Relaxed structures: amorphous Co40Fe28B27Nb5

A learned potential made each cell by melting and quenching, and DFT then relaxed it at 0 K.

A cell of the glass, with its volume free (27 B, 40 Co, 28 Fe and 5 Nb atoms), relaxed in r2SCAN:
100
Lattice="9.9765 0 0 0 9.9765 0 0 0 9.9765" pbc="T T T"
B 5.97 1.843 0.006
Co 9.455 2.918 0.07
Nb 6.788 9.548 0.105
Co 3.696 6.024 0.246
Fe 6.05 7.172 0.281
Fe 1.831 4.123 0.361
Fe 3.765 8.612 0.46
Nb 4.323 3.35 0.574
B 5.735 5.2 0.646
Co 1.446 6.757 0.735
Co 1.464 1.778 0.799
B 3.179 0.852 0.917
Fe 1.224 9.191 1.117
Co 7.677 5.847 1.337
Fe 7.61 1.815 1.361
B 8.329 3.949 1.418
B 9.684 1.31 1.641
Co 0.069 4.915 1.653
Fe 5.132 0.915 1.763
B 7.519 7.875 1.796
Co 8.807 9.495 1.845
Fe 6.478 4.035 2.304
Co 2.559 5.076 2.433
Co 5.002 5.936 2.45
Fe 5.427 8.326 2.384
Co 3.015 2.478 2.483
B 1.2 3.413 2.455
Fe 2.829 7.499 2.495
Nb 9.736 7.221 2.609
B 6.868 9.973 2.552
Fe 3.241 9.927 2.859
Co 9.191 3.116 3.013
B 8.474 5.131 3.088
B 7.224 6.599 3.16
B 1.441 8.927 3.214
Fe 1.034 1.246 3.348
Co 6.478 2.124 3.471
Fe 8.459 0.985 3.59
B 4.517 1.722 3.585
Fe 4.396 3.913 3.867
Co 7.56 8.522 3.86
B 4.058 8.136 4.037
B 2.181 3.668 4.054
Co 0.671 5.131 4.092
Fe 9.857 9.315 4.349
B 8.89 4.336 4.648
Fe 6.757 4.543 4.64
Co 5.721 6.851 4.651
Nb 5.434 9.83 4.654
Fe 3.012 1.816 4.89
Nb 3.042 6.19 4.852
Co 8.404 6.398 4.871
Fe 2.32 9.414 5.101
Co 0.469 2.997 5.235
Co 0.661 7.369 5.178
Co 8.025 2.601 5.3
B 9.901 1.102 5.407
Fe 5.458 2.274 5.596
B 8.734 8.274 5.65
Co 8.035 0.236 5.82
Co 2.449 4 6.131
Co 4.153 8.221 6.109
Fe 4.763 4.499 6.305
Co 6.777 8.19 6.339
B 2.136 7.749 6.545
Co 9.051 4.675 6.632
B 5.015 6.562 6.619
B 3.716 2.526 6.74
Co 6.87 5.921 6.694
Fe 1.628 1.545 6.775
B 7.094 1.681 6.882
Fe 1.082 5.867 6.871
Fe 0.489 9.377 6.852
Co 3.776 0.502 7.043
Co 9.294 2.047 7.338
Fe 7.037 3.7 7.257
Fe 9.021 7.11 7.345
Co 6.055 0.102 7.477
Co 3.298 6.381 7.641
B 3.061 8.608 7.795
Fe 0.882 3.785 8.039
Co 8.367 9.342 7.966
Co 5.3 2.459 8.053
B 7.164 7.734 8.415
Co 5.047 8.034 8.357
B 8.679 3.891 8.505
Fe 5.292 5.215 8.55
Co 2.885 2.511 8.578
Co 1.29 7.807 8.557
B 3.21 4.562 8.651
Co 7.58 1.666 8.803
B 0.89 1.83 8.796
B 1.899 5.727 8.938
Co 7.617 5.762 8.866
Fe 2.138 0.13 8.974
Co 4.457 0.638 9.333
Co 9.868 5.58 9.275
Co 9.62 0.377 9.639
Fe 6.956 3.712 9.819
Co 8.835 7.774 9.935

A cell of the glass, with its volume free (27 B, 40 Co, 28 Fe and 5 Nb atoms), relaxed in r2SCAN:
100
Lattice="9.9779 0 0 0 9.9779 0 0 0 9.9779" pbc="T T T"
Fe 0.023 5.777 0.012
Nb 7.893 3.817 0.193
Fe 2.162 4.592 0.533
Co 8.232 7.617 0.483
Fe 6.756 9.679 0.507
Co 6.257 6.204 0.783
B 7.837 1.513 0.986
Co 2.257 7.091 0.968
Co 4.231 0.404 1.062
Fe 1.59 0.782 1.067
B 0.087 4.08 1.248
Co 3.737 2.889 1.317
Co 4.688 7.989 1.254
B 2.795 8.97 1.331
B 0.076 7.428 1.491
Fe 6.002 2.106 1.639
Co 3.986 5.517 1.625
Fe 9.175 9.481 1.571
Co 9.554 2.119 1.683
Co 8.403 5.666 1.898
Fe 6.058 4.504 2.297
B 3.147 1.393 2.368
Fe 1.647 3.05 2.437
Fe 0.853 5.723 2.433
B 5.635 9.722 2.369
Co 6.992 8.082 2.484
Co 1.258 8.719 2.706
B 0.31 0.686 2.921
Co 7.912 3.339 2.988
B 9.791 3.947 2.991
Co 3.748 9.085 3.206
Nb 7.711 0.78 3.278
Fe 5.204 6.642 3.336
Co 9.094 7.642 3.343
Fe 2.796 6.819 3.383
Fe 4.762 1.267 3.535
B 6.153 2.805 3.71
Nb 3.88 3.879 3.73
Fe 2.121 0.859 3.912
Co 0.018 2.276 4.172
Fe 8.787 5.354 4.194
Co 5.908 9.115 4.347
Fe 1.356 4.696 4.424
B 1.914 2.786 4.652
B 7.917 8.84 4.692
B 2.33 8.923 4.651
Co 6.196 4.737 4.763
Fe 6.887 6.959 4.919
Fe 0.092 9.566 4.869
B 3.45 2.064 5.025
Fe 1.34 7.249 5.281
Fe 7.842 2.999 5.369
Co 3.603 5.666 5.47
Fe 4.108 7.845 5.457
Co 5.481 2.474 5.569
B 0.033 5.668 5.73
Co 8.945 7.504 5.827
Co 7.677 0.592 5.865
Nb 4.282 0.272 6.023
B 9.479 1.684 5.96
Co 1.562 1.477 6.205
Co 2.841 3.526 6.321
B 4.854 4.248 6.265
B 1.741 5.367 6.339
Co 0.235 3.668 6.459
Co 8.152 5.157 6.513
Fe 6.359 8.777 6.716
Co 2.09 9.225 6.863
Co 5.544 6.317 6.968
B 0.311 8.319 6.988
B 7.454 7.037 7.064
B 6.388 1.393 7.176
Co 9.663 0.206 7.269
Fe 2.696 7.018 7.423
Co 6.437 3.949 7.616
Fe 0.155 6.347 7.646
B 4.508 8.157 7.626
Fe 8.511 2.422 7.714
Fe 4.649 2.332 7.801
B 3.133 0.825 7.947
B 7.551 0.306 8.042
Co 3.94 4.745 8.006
Co 1.578 4.585 8.205
Co 8.397 8.41 8.183
B 9.277 4.442 8.254
Co 5.169 0.078 8.542
Co 1.334 0.876 8.71
Co 7.827 5.99 8.729
B 5.873 5.578 8.839
Co 6.134 7.811 9.017
Fe 2.769 2.662 9.066
Co 6.709 1.857 9.203
B 1.888 6.322 9.164
Fe 3.239 8.989 9.205
Co 4.089 6.598 9.349
Nb 0.674 8.477 9.389
Co 9.008 0.734 9.539
Co 0.318 2.98 9.473
B 4.794 1.831 9.804
Fe 5.139 3.957 9.864

A cell of the glass, with its volume free (27 B, 40 Co, 28 Fe and 5 Nb atoms), relaxed in r2SCAN:
100
Lattice="9.9949 0 0 0 9.9949 0 0 0 9.9949" pbc="T T T"
Co 3.211 5.31 0.038
B 4.952 6.507 0.065
B 7.827 2.324 0.417
Fe 3.665 8 0.405
Fe 1.313 8.89 0.433
Fe 3.303 0.428 0.53
Co 8.763 4.322 0.637
Co 6.972 6.036 0.621
Co 6.559 8.59 0.84
Co 6.328 3.638 0.914
Co 5.975 1.218 1.131
B 5.031 5.157 1.089
Co 9.065 8.218 1.217
B 2.21 3.979 1.3
B 2.45 2.178 1.382
B 4.815 9.474 1.425
Co 9.062 0.705 1.494
Co 0.388 2.797 1.493
B 8.854 6.218 1.461
B 1.905 7.263 1.571
Fe 4.061 3.479 1.827
Fe 0.722 5.361 1.976
Co 5.248 7.102 2.098
B 7.511 7.186 2.167
Co 1.47 0.679 2.358
Fe 3.225 5.813 2.363
Co 8.027 2.669 2.457
B 0.77 8.368 2.475
B 5.73 2.694 2.622
Fe 4.027 1.217 2.713
B 9.599 3.811 3.023
Fe 7.903 5.099 3.01
Nb 3.049 8.757 2.99
Co 5.502 4.922 3.086
Fe 7.878 9.083 3.077
Fe 2.104 3.199 3.263
Co 5.572 9.154 3.25
Co 9.33 7.058 3.399
B 8.512 0.998 3.473
Co 6.545 1.238 3.746
Co 1.768 6.851 3.892
Co 0.129 2.129 4.007
B 6.565 3.318 3.983
Co 6.794 7.081 4.06
Co 4.429 2.803 4.404
Nb 0.146 9.554 4.426
Fe 0.546 4.899 4.519
Co 4.515 7.174 4.557
Co 2.442 1.013 4.659
Fe 3.492 4.953 4.727
Co 8.353 3.54 4.848
B 8.39 7.972 4.96
Fe 4.552 0.217 5.16
B 8.193 1.416 5.163
Fe 6.121 4.839 5.281
Fe 6.953 9.544 5.426
Fe 8.381 5.795 5.592
Fe 2.003 3.145 5.703
Co 0.282 7.219 5.756
Co 2.706 8.266 5.775
Co 6.212 2.244 5.915
B 1.276 0.967 6.303
Co 2.165 6.004 6.288
Co 9.678 2.258 6.388
Fe 6.835 7.301 6.478
B 1.034 9.212 6.498
Co 4.639 6.102 6.673
Fe 4.007 2.138 6.807
Co 8.808 8.753 6.794
Co 4.871 8.655 6.89
B 5.709 0.601 7.131
Fe 7.639 3.62 7.15
B 5.269 3.876 7.128
Co 7.871 1.008 7.159
B 6.402 5.369 7.222
Nb 0.183 4.691 7.251
B 9.157 6.836 7.474
Co 3.176 4.388 7.674
B 6.809 9.199 7.65
Co 1.61 2.362 7.855
Nb 2.825 9.924 7.935
Fe 0.086 0.306 8.003
Fe 0.983 7.771 8.014
Co 3.353 7.143 8.243
Co 7.904 5.626 8.442
B 1.83 5.784 8.511
Co 6.209 2.207 8.561
Co 5.973 7.369 8.661
Co 9.165 2.518 8.863
Co 5.515 4.823 8.929
Fe 8.255 8.088 8.952
Fe 5.296 9.843 9.165
B 7.429 3.774 9.267
Fe 7.724 0.367 9.446
Nb 3.884 2.651 9.45
Fe 1.13 3.982 9.536
Fe 9.906 6.272 9.601
B 1.918 6.964 9.823
B 9.555 9.608 9.835
Fe 1.198 1.288 9.896

A cell of the glass, with its volume free (27 B, 40 Co, 28 Fe and 5 Nb atoms), relaxed in r2SCAN:
100
Lattice="9.9856 0 0 0 9.9856 0 0 0 9.9856" pbc="T T T"
Fe 2.431 5.809 0.044
Co 0.067 6.478 0.085
Fe 9.17 9.884 0.121
Fe 3.404 0.967 0.263
Fe 0.634 3.841 0.412
B 8.686 4.888 0.478
Fe 3.512 8.265 0.713
Fe 5.609 0.349 0.766
B 7.66 0.684 1.08
Fe 6.465 4.343 1.179
B 4.066 4.737 1.225
Co 1.401 9.633 1.182
B 1.581 7.494 1.263
Co 7.211 8.563 1.281
Co 5.385 6.568 1.366
Co 9.681 1.661 1.581
Co 7.966 6.343 1.6
Co 4.472 2.593 1.722
Fe 2.018 1.967 1.837
Co 9.617 8.178 1.883
B 5.256 8.625 1.869
Co 6.96 2.175 2.06
Co 8.736 3.924 2.171
Co 3.071 6.366 2.256
Nb 0.47 5.739 2.418
B 0.583 3.294 2.493
Co 2.516 4.097 2.491
Fe 3.491 9.966 2.526
Co 8.357 0.089 2.904
B 6.557 5.855 2.904
Fe 4.831 4.647 3.138
Fe 5.724 0.283 3.339
Co 1.859 8.173 3.314
Co 0.927 0.449 3.49
B 5.535 2.57 3.504
Co 4.488 7.886 3.539
Fe 6.942 8.023 3.536
Fe 9.283 2.184 3.896
B 7.235 1.638 3.983
Co 8.402 6.179 3.954
B 3.658 6.099 4.123
Nb 7.321 3.937 4.168
Fe 9.61 8.279 4.248
Nb 3.401 2.089 4.331
Fe 1.238 3.51 4.468
Co 1.668 6.036 4.546
B 9.742 4.981 4.831
Co 5.805 6.076 4.847
Co 3.103 9.416 4.886
B 5.143 3.729 5.034
Fe 7.826 0.075 5.228
B 1.18 9.389 5.245
Co 5.799 1.83 5.373
Co 3.343 4.553 5.402
Fe 5.54 9.057 5.513
B 9.547 3.459 5.687
B 9.528 6.565 5.65
Fe 0.49 1.355 5.893
Co 3.806 7.072 5.862
Co 7.575 7.441 5.864
Co 7.959 2.358 6.17
B 6.407 3.756 6.302
Co 8.178 5.07 6.358
Fe 1.47 7.5 6.388
Co 9.594 9.031 6.444
Co 3.994 0.92 6.544
Co 0.804 4.999 6.627
B 3.782 8.882 6.797
Co 2.197 2.825 6.977
B 7.403 8.993 6.991
Fe 5.37 5.616 7.133
Co 4.639 3.227 7.208
Co 1.99 9.828 7.237
Fe 6.242 0.727 7.408
Co 5.538 7.925 7.623
Fe 9.606 2.904 7.72
Co 3.015 5.26 7.695
Fe 9.153 7.11 7.696
Co 8.762 0.578 7.825
B 7.561 2.172 8.157
Co 6.963 4.044 8.237
B 3.592 1.764 8.277
B 1.176 6.351 8.294
Co 3.001 7.633 8.254
B 1.397 4.095 8.465
Fe 9.362 4.935 8.556
Co 4.384 9.704 8.661
Co 0.679 8.52 8.872
Fe 7.21 8.986 8.952
Nb 1.119 1.464 9.079
Nb 7.039 6.357 9.22
B 4.592 6.825 9.245
B 2.428 9.358 9.3
B 7.273 0.987 9.377
Fe 5.559 2.374 9.425
Co 4.867 4.818 9.386
Fe 3.049 3.339 9.642
B 8.731 7.903 9.914
Fe 8.346 2.756 9.961
B 5.514 8.231 9.967
